Relaxed structures from a DFT study of the aqueous cleavage of the Si-N bond of Si(NHSiH3)2(OH)-NHSiH3 (a cluster model of silicon nitride) by acid hydrolysis with H3O⁺; 3 further explicit waters

They can include metastable forms and fragments. Learned potentials proposed many of the starting structures.

The reactants' complex (22 H, 3 N, 5 O and 4 Si atoms, charge +1, singlet), relaxed in B3LYP-D4 in a continuum of water:
34
pbc="F F F"
O 0.257 0.386 1.655
Si -0.573 -0.543 0.62
N 0.16 -2.054 0.371
Si 1.705 -2.658 0.894
N -2.207 -0.733 1.024
Si -3.017 -2.181 1.558
N -0.568 0.366 -0.97
Si -1.738 -0.187 -2.248
O 1.301 3.858 0.618
O -1.058 3.046 -0.48
O 2.198 0.256 -1.763
O 2.54 1.394 0.702
H 1.138 0.764 1.385
H -0.327 -2.677 -0.28
H 1.59 -4.116 1.134
H 2.768 -2.438 -0.123
H 2.093 -1.96 2.139
H -2.776 0.115 1.068
H -4.449 -1.842 1.724
H -2.87 -3.261 0.552
H -2.478 -2.684 2.847
H -0.756 1.393 -0.773
H -1.752 -1.662 -2.212
H -3.047 0.393 -1.901
H -1.226 0.325 -3.534
H 0.407 0.344 -1.348
H 1.798 4.478 0.062
H 1.845 3.037 0.641
H -1.743 3.166 0.195
H -0.224 3.391 -0.068
H 2.548 -0.644 -1.869
H 2.49 0.739 -2.553
H 3.386 1.196 1.134
H 2.583 0.992 -0.199

The products' complex (22 H, 3 N, 5 O and 4 Si atoms, charge +1, singlet), relaxed in B3LYP-D4 in a continuum of water:
34
pbc="F F F"
O 0.723 0.677 0.411
Si 0.898 -0.955 0.618
N 2.552 -1.217 0.978
Si 3.817 -0.04 1.114
N 0.519 -1.755 -0.849
Si 1.627 -2.229 -2.096
N -1.269 1.423 -1.378
Si -1.284 0.459 -2.931
O -0.013 2.036 2.591
O -3.529 0.822 0.245
O -2.089 0.245 2.523
O -0.106 -1.474 1.802
H -0.289 2.951 2.43
H 2.841 -2.183 1.135
H 5.067 -0.764 1.452
H 4.021 0.708 -0.153
H 3.54 0.963 2.175
H -2.673 0.016 3.263
H 2.563 -1.12 -2.397
H 2.44 -3.421 -1.737
H 0.84 -2.557 -3.311
H -1.186 2.435 -1.547
H -1.837 -0.861 -2.588
H 0.109 0.408 -3.404
H -2.162 1.211 -3.848
H -4.185 1.53 0.353
H -0.475 1.16 -0.737
H -0.849 1.521 2.689
H -2.145 1.278 -0.822
H -4.032 0.064 -0.094
H 0.53 1.242 1.211
H -2.68 0.436 1.755
H -0.432 -2.115 -0.941
H -0.855 -0.893 2.089

An intermediate (22 H, 3 N, 5 O and 4 Si atoms, charge +1, singlet), relaxed in B3LYP-D4 in a continuum of water:
34
pbc="F F F"
O -0.705 0.221 -1.86
Si -0.509 0.307 -0.213
N -1.359 -0.818 0.812
Si -1.411 -2.547 0.566
N 0.522 1.501 0.482
Si 2.204 1.785 0.184
N -2.053 1.565 -0.236
Si -1.997 2.84 -1.525
O 0.233 -0.657 3.279
O 1.355 -1.483 -2.847
O 0.932 -0.908 -0.327
O 2.203 -1.734 1.747
H -0.079 -0.305 -2.391
H -2.237 -0.47 1.202
H -1.384 -2.907 -0.874
H -2.682 -3.028 1.162
H -0.283 -3.239 1.232
H 0.069 2.267 0.979
H 3.109 0.934 0.999
H 2.546 1.554 -1.242
H 2.477 3.203 0.526
H -2.904 1.005 -0.377
H -0.596 3.232 -1.752
H -2.775 3.991 -1.013
H -2.637 2.28 -2.728
H -0.175 -1.243 3.935
H -2.18 1.991 0.69
H -0.383 -0.668 2.509
H 2.16 -1.173 -3.292
H 1.191 -2.377 -3.187
H 1.581 -1.379 2.434
H 1.253 -1.252 -1.205
H 3.029 -1.238 1.867
H 1.483 -1.252 0.462
